Relaxed structures: C2/c BiVO4(010) on Pbcm TlF(100)

1 cell of BiVO4(010) on 1 of TlF(100), with [001] along [001]; the film is strained by +4.7% and −1.3% in the plane and −0.8% along its normal. The learned potential PET-MAD placed the film on the substrate, for up to three pairs of terminations. DFT then relaxed up to 6 Å on each side of the interface, with the rest of the substrate held and the rest of the film rigid, and the same atoms of each slab alone.

The interface (8 Bi, 12 F, 32 O, 12 Tl and 8 V atoms), relaxed in r2SCAN+rVV10:
72
Lattice="5.0438 0 0 0 5.3555 0 0 0 53.76" pbc="T T F"
Tl 3.783 0.067 7.153
Tl 1.263 2.627 7.159
F 3.786 3.015 7.917
F 1.266 5.038 7.916
F 3.782 0.336 9.578
F 1.258 2.349 9.582
Tl 3.78 2.744 10.335
Tl 1.259 5.292 10.335
Tl 3.783 0.07 13.252
Tl 1.261 2.608 13.252
F 3.783 3.015 14.003
F 1.261 5.018 14.003
F 3.783 0.337 15.674
F 1.261 2.341 15.674
Tl 3.783 2.748 16.424
Tl 1.261 5.286 16.424
Tl 3.778 0.052 19.313
Tl 1.277 2.599 19.314
F 3.808 3.009 20.089
F 1.248 4.998 20.085
F 3.71 0.345 21.704
F 1.354 2.292 21.708
Tl 3.806 2.713 22.483
Tl 1.246 5.282 22.483
O 3.324 0.135 24.825
O 1.788 2.396 24.87
V 2.588 1.25 25.788
Bi 0.108 3.889 25.813
O 1.306 0.362 26.684
O 3.923 2.107 26.652
O 1.307 3.115 27.568
O 3.9 4.715 27.578
Bi 0.076 1.228 28.433
V 2.601 3.924 28.486
O 3.27 2.674 29.401
O 1.922 5.167 29.406
O 0.773 2.668 30.516
O 4.425 5.167 30.516
V 0.072 3.917 31.433
Bi 2.591 1.246 31.485
O 3.821 3.165 32.357
O 1.361 4.667 32.361
O 3.825 0.488 33.321
O 1.364 1.991 33.316
V 0.073 1.24 34.246
Bi 2.597 3.916 34.191
O 4.424 2.497 35.156
O 0.771 5.349 35.165
O 1.903 2.489 36.254
O 3.295 5.345 36.253
V 2.594 1.239 37.17
Bi 0.069 3.924 37.222
O 1.299 0.487 38.095
O 3.883 1.99 38.099
O 1.303 3.165 39.058
O 3.886 4.668 39.053
Bi 0.075 1.238 39.929
V 2.595 3.917 39.984
O 3.293 2.671 40.902
O 1.902 5.175 40.894
O 0.745 2.67 42.014
O 4.449 5.166 42.012
V 0.072 3.917 42.928
Bi 2.593 1.239 42.997
O 3.816 3.12 43.841
O 1.369 4.711 43.843
O 3.8 0.371 44.762
O 1.391 2.103 44.764
Bi 2.601 3.909 45.583
V 0.068 1.242 45.662
O 0.803 0.104 46.602
O 4.36 2.395 46.583

The strained slab of C2/c BiVO4(010) alone (8 Bi, 32 O and 8 V atoms), relaxed in r2SCAN+rVV10:
48
Lattice="5.0438 0 0 0 5.3555 0 0 0 35.84" pbc="T T F"
O 3.241 0.154 7.004
O 1.779 2.453 7.128
V 2.582 1.259 7.998
Bi 0.155 3.854 8.08
O 1.323 0.364 8.93
O 3.958 2.078 8.863
O 1.309 3.117 9.82
O 3.913 4.698 9.834
Bi 0.08 1.212 10.668
V 2.611 3.927 10.741
O 3.272 2.67 11.646
O 1.931 5.17 11.659
O 0.778 2.666 12.767
O 4.43 5.166 12.767
Bi 2.596 1.244 13.736
V 0.078 3.915 13.683
O 3.826 3.163 14.608
O 1.366 4.666 14.612
O 3.83 0.486 15.572
O 1.369 1.989 15.566
Bi 2.602 3.914 16.442
V 0.078 1.238 16.497
O 4.429 2.496 17.407
O 0.776 5.347 17.416
O 1.908 2.488 18.505
O 3.3 5.344 18.504
V 2.599 1.237 19.421
Bi 0.074 3.922 19.473
O 1.304 0.486 20.346
O 3.888 1.988 20.35
O 1.308 3.164 21.309
O 3.891 4.667 21.304
Bi 0.08 1.236 22.18
V 2.6 3.916 22.235
O 1.907 5.174 23.144
O 3.298 2.67 23.153
O 0.75 2.669 24.265
O 4.454 5.165 24.263
Bi 2.598 1.238 25.248
V 0.078 3.916 25.179
O 3.821 3.118 26.092
O 1.374 4.71 26.094
O 3.806 0.37 27.013
O 1.396 2.101 27.015
Bi 2.606 3.907 27.834
V 0.073 1.24 27.913
O 4.365 2.393 28.834
O 0.808 0.102 28.853

The interface (8 Bi, 12 F, 32 O, 12 Tl and 8 V atoms), relaxed in r2SCAN+rVV10:
72
Lattice="5.0438 0 0 0 5.3555 0 0 0 53.76" pbc="T T F"
Tl 3.783 0.067 7.121
Tl 1.263 2.627 7.127
F 3.786 3.015 7.885
F 1.266 5.038 7.884
F 3.782 0.336 9.546
F 1.258 2.349 9.549
Tl 3.78 2.744 10.302
Tl 1.259 5.292 10.303
Tl 3.783 0.07 13.22
Tl 1.261 2.608 13.22
F 3.783 3.015 13.971
F 1.261 5.018 13.971
F 3.783 0.337 15.641
F 1.261 2.341 15.641
Tl 3.783 2.748 16.392
Tl 1.261 5.286 16.392
Tl 3.796 0.053 19.296
Tl 1.268 2.591 19.284
F 3.79 3.011 20.064
F 1.278 4.985 20.068
F 3.846 0.392 21.695
F 1.263 2.245 21.666
Tl 3.782 2.722 22.47
Tl 1.263 5.269 22.462
O 1.26 2.1 24.676
O 4.026 0.62 24.831
V 0.183 1.477 25.721
Bi 2.795 4.334 25.68
O 4.461 2.905 26.506
O 1.034 0.17 26.599
O 3.472 0.107 27.527
O 1.981 2.717 27.548
V 2.701 1.435 28.416
Bi 0.2 4.104 28.453
O 3.972 2.151 29.335
O 1.486 0.709 29.39
O 1.429 3.352 30.365
O 4.012 4.855 30.36
Bi 0.201 1.424 31.235
V 2.721 4.104 31.29
O 2.028 0.006 32.2
O 3.42 2.857 32.209
O 0.899 2.854 33.297
O 4.551 5.353 33.298
V 0.199 4.103 34.214
Bi 2.717 1.432 34.267
O 3.947 3.351 35.139
O 1.487 4.854 35.143
O 3.951 0.674 36.102
O 1.49 2.177 36.097
V 0.199 1.426 37.028
Bi 2.723 4.102 36.973
O 0.898 0.18 37.947
O 4.55 2.684 37.938
O 3.421 0.176 39.035
O 2.029 2.676 39.036
V 2.721 1.425 39.952
Bi 0.195 4.11 40.004
O 1.425 0.673 40.876
O 4.009 2.176 40.88
O 1.485 3.391 41.846
O 3.973 4.827 41.9
Bi 0.206 1.424 42.789
V 2.699 4.115 42.819
O 1.998 0.055 43.683
O 3.475 2.773 43.695
O 1.048 2.884 44.639
O 4.478 0.245 44.754
Bi 2.804 1.671 45.525
V 0.186 4.162 45.556
O 4.016 3.285 46.407
O 1.24 4.764 46.62

The strained slab of C2/c BiVO4(010) alone (8 Bi, 32 O and 8 V atoms), relaxed in r2SCAN+rVV10:
48
Lattice="5.0438 0 0 0 5.3555 0 0 0 35.84" pbc="T T F"
O 4.193 0.786 6.929
O 1.426 2.248 7.133
V 0.217 1.371 7.985
Bi 2.645 3.852 8.009
O 0.971 5.277 8.774
O 4.405 2.656 8.91
O 3.452 0.12 9.847
O 1.979 2.764 9.832
V 2.753 1.417 10.709
Bi 0.2 4.101 10.737
O 1.476 0.712 11.62
O 3.965 2.136 11.686
O 1.438 3.355 12.66
O 4.021 4.858 12.655
Bi 0.21 1.428 13.53
V 2.729 4.107 13.585
O 2.037 0.009 14.495
O 3.428 2.861 14.504
O 4.559 0.001 15.593
O 0.907 2.857 15.592
V 0.207 4.106 16.509
Bi 2.726 1.435 16.561
O 3.955 3.354 17.434
O 1.495 4.857 17.438
O 3.959 0.677 18.397
O 1.499 2.18 18.392
V 0.207 1.429 19.323
Bi 2.732 4.105 19.268
O 0.906 0.183 20.241
O 4.558 2.687 20.233
O 3.429 0.179 21.33
O 2.037 2.679 21.331
V 2.729 1.428 22.247
Bi 0.204 4.113 22.299
O 1.433 0.677 23.171
O 4.017 2.179 23.176
O 1.493 3.394 24.142
O 3.981 4.83 24.195
Bi 0.214 1.427 25.084
V 2.707 4.118 25.114
O 2.007 0.058 25.978
O 3.483 2.776 25.99
O 1.056 2.887 26.934
O 4.486 0.248 27.049
Bi 2.812 1.674 27.82
V 0.194 4.165 27.851
O 4.024 3.288 28.702
O 1.249 4.767 28.915
